Relaxed surfaces of BiY4Te3 (R-3m)

Miller indices refer to the conventional cell with roughly a = 4.4 Å, c = 42.8 Å. A slab's termination, or an adsorbate's site, needn't be the most stable one. Unless it was free, the lattice is the bulk crystal's, which may come from another functional.

A (01-18) slab (4 Bi, 12 Te and 16 Y atoms), relaxed in r2SCAN+rVV10 with the first 16 atoms held:
32
Lattice="4.383 0 0 0 17.4212 0 0 0 24.6514" pbc="T T F"
Y 2.191 10.608 10.739
Y 2.191 1.969 10.791
Te 0 4.17 10.807
Y 2.191 6.369 10.823
Te 0 8.488 10.781
Te 0 12.807 10.755
Y 2.191 15.007 10.771
Bi 0 17.199 10.781
Y 0 8.402 13.829
Te 2.191 10.602 13.844
Te 2.191 1.964 13.897
Y 0 4.164 13.912
Te 2.191 6.283 13.87
Y 0 12.802 13.86
Bi 2.191 14.994 13.87
Y 0 17.185 13.88
Te 2.191 10.683 7.445
Bi 2.191 2.003 7.451
Te 2.191 14.996 7.496
Te 2.191 6.375 7.561
Y 0 17.247 7.826
Y 0 4.143 7.88
Y 0 8.577 7.903
Y 0 12.805 7.868
Y 2.191 6.195 16.749
Y 2.191 1.967 16.784
Y 2.191 10.629 16.771
Y 2.191 14.946 16.826
Te 0 8.396 17.091
Te 0 4.089 17.206
Bi 0 12.768 17.2
Te 0 17.197 17.155

A (0 1 -1 11) slab (8 Bi, 24 Te and 32 Y atoms), relaxed in r2SCAN+rVV10:
64
Lattice="8.766 0 0 2.1915 19.8683 0 0 0 26.1354" pbc="T T F"
Te 8.766 15.396 7.55
Te 4.382 19.539 8.077
Te 8.771 19.499 8.22
Y 2.243 17.301 8.311
Y 6.528 17.306 8.31
Bi 2.195 4.034 8.726
Bi 6.574 4.029 8.731
Y 4.382 1.83 8.859
Y 8.772 1.828 8.892
Te 6.593 8.25 9.561
Te 2.177 8.252 9.561
Y 4.383 6.037 9.671
Y 8.769 6.017 9.687
Te 6.533 12.496 10.15
Y 8.768 10.37 10.235
Te 2.235 12.497 10.151
Y 4.385 10.293 10.253
Y 8.768 14.609 10.493
Y 4.386 14.757 10.507
Te 2.14 16.781 11.198
Te 6.63 16.784 11.196
Y 4.383 18.951 11.256
Y 8.769 19.02 11.335
Bi 4.364 1.271 11.781
Bi 8.789 1.265 11.826
Y 2.189 3.493 11.919
Y 6.582 3.47 11.919
Te 4.39 5.585 12.604
Te 8.761 5.591 12.642
Y 2.206 7.763 12.77
Y 6.56 7.777 12.771
Te 8.772 9.848 13.051
Te 4.377 9.872 13.084
Y 6.589 11.944 13.365
Y 2.177 11.957 13.366
Te 4.388 14.129 13.493
Te 8.759 14.136 13.531
Y 2.194 16.227 14.216
Y 6.567 16.251 14.216
Bi 4.36 18.456 14.309
Bi 8.785 18.45 14.355
Y 4.38 0.701 14.801
Y 8.766 0.769 14.88
Te 2.243 2.94 14.937
Te 6.519 2.937 14.939
Y 8.763 4.963 15.628
Y 4.381 5.111 15.642
Y 4.381 9.35 15.9
Y 8.764 9.428 15.883
Te 2.148 7.223 15.984
Te 6.616 7.224 15.986
Y 4.38 13.704 16.449
Y 8.766 13.683 16.464
Te 2.206 11.468 16.574
Te 6.556 11.471 16.574
Y 4.377 17.892 17.243
Y 8.767 17.89 17.276
Bi 2.188 15.686 17.409
Bi 6.575 15.692 17.405
Y 2.14 2.419 17.824
Y 6.62 2.415 17.826
Te 4.377 0.221 17.915
Te 8.767 0.181 18.059
Te 4.383 4.324 18.585

A (0 1 -1 11) slab (4 Bi, 12 Te and 16 Y atoms), relaxed in r2SCAN+rVV10 with the first 12 atoms held:
32
Lattice="4.383 0 0 2.1915 19.8683 0 0 0 25.7772" pbc="T T F"
Y 4.383 0.76 11.06
Te 2.191 2.931 11.418
Y 4.383 5.101 11.776
Te 2.191 7.201 12.064
Y 4.383 9.301 12.352
Te 2.191 11.471 12.709
Y 4.383 13.643 13.068
Bi 2.191 15.806 13.418
Y 4.383 17.969 13.769
Te 4.383 0.272 14.127
Y 2.191 2.442 14.484
Te 4.383 4.542 14.773
Bi 4.383 1.348 7.798
Y 4.383 19.085 7.895
Y 2.191 3.434 8.55
Te 4.383 5.636 8.538
Te 4.383 9.874 9.106
Y 2.191 7.714 9.229
Te 4.383 14.103 9.839
Y 2.191 11.923 9.864
Y 2.191 16.25 10.384
Bi 4.383 18.439 10.765
Y 2.191 6.714 15.122
Te 4.383 8.856 15.517
Y 2.191 11.061 15.595
Y 2.191 15.269 16.333
Bi 4.383 13.097 16.371
Te 4.383 17.437 17.005
Y 2.191 19.613 16.962
Y 4.383 4.074 17.637
Te 2.191 1.817 17.683
Te 2.191 6.058 18.137

A (01-15) slab (3 Bi, 9 Te and 12 Y atoms), relaxed in r2SCAN+rVV10 with the first 10 atoms held:
24
Lattice="4.383 0 0 2.1915 15.5262 0 0 0 25.2773" pbc="T T F"
Te 4.383 15.196 10.694
Y 2.191 13.036 11.116
Bi 4.383 10.886 11.543
Y 2.191 8.737 11.969
Te 4.383 6.577 12.391
Y 2.191 4.418 12.813
Te 4.383 2.35 13.276
Y 2.191 0.281 13.738
Te 2.191 13.649 14.161
Y 4.383 11.489 14.583
Bi 2.192 12.393 7.843
Y 4.383 14.52 7.879
Y 4.383 10.302 8.635
Te 2.192 8.071 8.77
Te 2.191 3.848 9.578
Y 4.384 6.013 9.564
Y 4.383 1.813 10.34
Y 4.383 7.247 15.224
Bi 2.191 9.383 15.185
Te 2.192 5.161 16.006
Y 4.383 3.018 16.065
Te 2.191 1 16.917
Y 2.191 14.265 17.012
Te 4.383 12.347 17.611

A (01-15) slab (6 Bi, 18 Te and 24 Y atoms), relaxed in r2SCAN+rVV10 with the first 18 atoms held:
48
Lattice="8.766 0 0 2.1915 15.5262 0 0 0 25.6992" pbc="T T F"
Te 4.383 2.35 11.116
Te 8.766 2.35 11.116
Y 2.191 0.281 11.579
Y 6.574 0.281 11.579
Te 2.191 13.649 12.001
Te 6.574 13.649 12.001
Y 4.383 11.489 12.423
Y 8.766 11.489 12.423
Bi 2.191 9.34 12.85
Bi 6.574 9.34 12.85
Y 4.383 7.19 13.276
Y 8.766 7.19 13.276
Te 2.191 5.03 13.698
Te 6.574 5.03 13.698
Y 4.383 2.872 14.12
Y 8.766 2.872 14.12
Te 2.191 0.803 14.583
Te 6.574 0.803 14.583
Te 6.572 3.729 7.604
Y 4.349 1.804 8.288
Y 8.795 1.805 8.293
Te 4.382 15.123 8.377
Te 8.766 15.156 8.452
Bi 4.386 10.842 9.139
Bi 8.761 10.852 9.149
Y 2.197 13.006 9.14
Y 6.565 13.012 9.142
Y 2.193 8.819 9.933
Y 6.572 8.798 9.936
Te 4.363 6.586 10.125
Te 8.785 6.593 10.125
Y 6.582 4.48 10.619
Y 2.184 4.442 10.684
Y 2.199 14.238 15.015
Y 6.566 14.2 15.081
Te 4.364 12.086 15.574
Te 8.786 12.094 15.574
Y 2.19 9.86 15.766
Y 6.577 9.882 15.763
Y 2.185 5.673 16.56
Y 6.584 5.668 16.557
Bi 4.388 7.828 16.55
Bi 8.763 7.838 16.56
Te 4.383 3.523 17.247
Te 8.767 3.557 17.323
Y 2.163 1.349 17.407
Y 6.608 1.349 17.412
Te 6.577 14.951 18.096

A (0 1 -1 14) slab (5 Bi, 15 Te and 20 Y atoms), relaxed in r2SCAN+rVV10 with the first 16 atoms held:
40
Lattice="4.383 0 0 0 22.6895 0 0 0 28.9173" pbc="T T F"
Y 0 10.676 12.394
Y 2.191 22.077 12.463
Te 0 1.437 13
Bi 2.191 12.782 13
Y 2.191 3.488 13.537
Y 0 14.888 13.607
Te 0 5.6 14.151
Te 2.191 17.001 14.222
Y 2.191 7.713 14.766
Y 0 19.113 14.835
Bi 0 9.819 15.372
Te 2.191 21.164 15.372
Y 0 0.525 15.909
Y 2.191 11.925 15.979
Te 2.191 2.637 16.523
Te 0 14.038 16.594
Y 0 16.684 7.924
Bi 2.191 18.832 8.008
Y 0 20.756 9.123
Te 2.191 0.289 9.315
Y 2.191 13.805 10.045
Y 0 2.262 10.237
Te 2.191 4.44 10.384
Bi 0 15.823 10.762
Y 2.191 17.979 11.147
Y 0 6.394 11.376
Te 2.191 8.577 11.615
Te 0 19.981 11.967
Y 0 4.809 16.954
Y 2.191 15.981 17.429
Te 0 18.222 17.708
Bi 2.191 6.752 17.964
Y 0 8.914 18.201
Y 2.191 20.419 18.55
Te 0 22.424 18.85
Te 2.191 11.004 19.102
Y 0 13.225 19.38
Te 2.191 15.054 20.488
Y 0 17.272 20.505
Te 2.191 19.186 21.303

A (0 1 -1 14) slab (5 Bi, 15 Te and 20 Y atoms), relaxed in r2SCAN+rVV10 with the first 14 atoms held:
40
Lattice="4.383 0 0 0 22.6895 0 0 0 27.0897" pbc="T T F"
Y 0 0.525 11.71
Y 2.191 11.925 11.779
Te 2.191 2.637 12.324
Te 0 14.038 12.394
Y 0 4.75 12.939
Y 2.191 16.15 13.008
Bi 2.191 6.856 13.545
Te 0 18.2 13.545
Y 2.191 20.251 14.082
Y 0 8.962 14.151
Te 0 22.363 14.696
Te 2.191 11.074 14.766
Y 2.191 1.786 15.311
Y 0 13.186 15.38
Te 0 20.038 7.634
Y 0 10.674 8.437
Y 2.191 21.927 8.434
Te 0 1.487 8.608
Bi 2.191 12.812 8.595
Y 2.191 3.461 9.56
Y 0 14.795 9.562
Te 0 5.611 9.77
Te 2.191 16.947 9.911
Y 0 19.048 10.527
Y 2.191 7.691 10.559
Bi 0 9.793 11.245
Te 2.191 21.11 11.229
Bi 0 3.919 15.845
Te 2.191 15.29 15.86
Y 2.191 6.021 16.531
Y 0 17.353 16.563
Te 2.191 19.453 17.179
Te 0 8.1 17.32
Y 2.191 10.25 17.53
Y 0 21.605 17.527
Bi 2.191 0.899 18.494
Te 0 12.224 18.482
Y 0 3.037 18.652
Y 2.191 14.473 18.655
Te 0 16.363 19.455

A (02-27) slab (6 Bi, 18 Te and 24 Y atoms), relaxed in r2SCAN+rVV10 with the first 20 atoms held:
48
Lattice="4.383 0 0 2.1915 29.7088 0 0 0 27.3101" pbc="T T F"
Te 2.191 23.265 11.481
Y 4.383 2.881 11.742
Bi 4.383 12.025 11.947
Y 4.383 21.17 12.152
Te 2.191 0.786 12.414
Y 2.191 9.94 12.622
Te 2.191 19.17 12.853
Y 2.191 28.399 13.085
Te 4.383 7.844 13.293
Y 4.383 17.169 13.554
Bi 4.383 26.314 13.759
Y 2.191 5.75 13.964
Te 2.191 15.075 14.225
Y 2.191 24.229 14.433
Te 4.383 3.749 14.665
Y 4.383 12.979 14.896
Te 4.383 22.133 15.104
Y 2.191 1.749 15.366
Bi 2.191 10.894 15.571
Y 2.191 20.039 15.776
Te 4.383 24.172 7.863
Y 4.383 15.295 7.985
Bi 2.191 13.133 8.061
Y 2.191 22.325 8.716
Y 4.383 11.161 9.102
Te 4.383 20.133 9.095
Te 2.191 8.936 9.506
Y 4.383 29.632 9.657
Bi 2.191 27.524 9.913
Y 2.191 18.123 9.976
Y 4.383 6.972 10.539
Y 4.383 25.441 10.685
Te 2.191 4.835 10.813
Te 4.383 16.156 10.772
Y 2.191 14.08 11.207
Y 4.383 8.799 16.032
Te 2.191 29.301 15.966
Te 4.383 18.099 16.675
Y 4.383 27.154 16.827
Y 2.191 15.905 17.032
Te 2.191 6.84 17.06
Y 4.383 4.712 17.368
Bi 2.191 25.08 17.605
Te 4.383 14.05 17.823
Y 4.383 22.971 17.87
Te 2.191 2.805 18.432
Y 4.383 0.577 18.722
Te 4.383 28.462 19.618

A (0 1 -1 17) slab (10 Bi, 30 Te and 40 Y atoms), relaxed in r2SCAN+rVV10:
80
Lattice="8.766 0 0 2.1915 25.7623 0 0 0 25.7455" pbc="T T F"
Te 8.765 11.863 7.561
Te 2.18 4.625 8.176
Te 6.586 4.628 8.172
Y 4.376 20.998 8.196
Y 8.772 20.971 8.234
Bi 2.187 23.104 8.478
Bi 6.578 23.097 8.474
Y 2.213 13.606 8.683
Y 6.551 13.606 8.684
Te 4.382 15.807 8.909
Te 8.766 15.761 9.041
Y 4.382 6.388 9.214
Y 8.767 6.427 9.224
Te 2.221 8.572 9.616
Te 6.545 8.571 9.617
Y 4.386 24.925 9.77
Y 8.763 24.914 9.785
Y 2.193 17.787 9.989
Y 6.572 17.782 9.993
Te 4.387 1.293 10.141
Te 8.762 1.288 10.14
Y 8.766 10.598 10.334
Y 4.383 10.684 10.389
Y 2.189 3.306 10.893
Y 6.577 3.32 10.889
Bi 4.384 19.798 10.89
Bi 8.765 19.788 10.949
Te 2.16 12.553 11.419
Te 6.607 12.553 11.42
Y 2.192 21.943 11.504
Y 6.574 21.944 11.503
Y 4.383 14.665 11.93
Te 4.382 5.297 11.959
Te 8.768 5.299 11.955
Y 8.766 14.671 12.002
Te 4.383 23.87 12.548
Y 2.191 7.392 12.62
Y 6.575 7.392 12.621
Te 8.766 23.858 12.574
Bi 2.191 16.664 12.873
Bi 6.574 16.664 12.873
Y 4.383 0.174 13.124
Y 8.766 0.173 13.126
Te 4.383 9.47 13.171
Te 8.766 9.458 13.197
Y 4.383 18.657 13.743
Te 2.189 2.266 13.791
Te 6.576 2.268 13.786
Y 8.766 18.663 13.815
Y 2.191 11.385 14.241
Y 6.575 11.384 14.242
Te 2.223 20.774 14.326
Te 6.542 20.775 14.325
Bi 4.384 13.54 14.797
Y 4.38 4.245 14.856
Y 8.769 4.259 14.852
Bi 8.765 13.529 14.856
Y 8.766 22.644 15.356
Y 4.383 22.73 15.411
Te 2.195 6.277 15.605
Te 6.571 6.273 15.605
Y 2.19 15.54 15.756
Y 6.577 15.545 15.752
Y 4.386 8.414 15.96
Y 8.763 8.403 15.975
Te 2.162 24.755 16.13
Te 6.603 24.756 16.128
Y 2.191 1.138 16.522
Y 6.575 1.177 16.532
Te 4.383 17.566 16.705
Te 8.767 17.521 16.837
Y 2.169 19.721 17.062
Y 6.597 19.721 17.061
Bi 2.196 10.224 17.268
Bi 6.571 10.231 17.271
Y 8.773 12.33 17.55
Y 4.377 12.357 17.511
Te 4.371 2.938 17.574
Te 8.778 2.94 17.569
Te 4.384 21.465 18.184
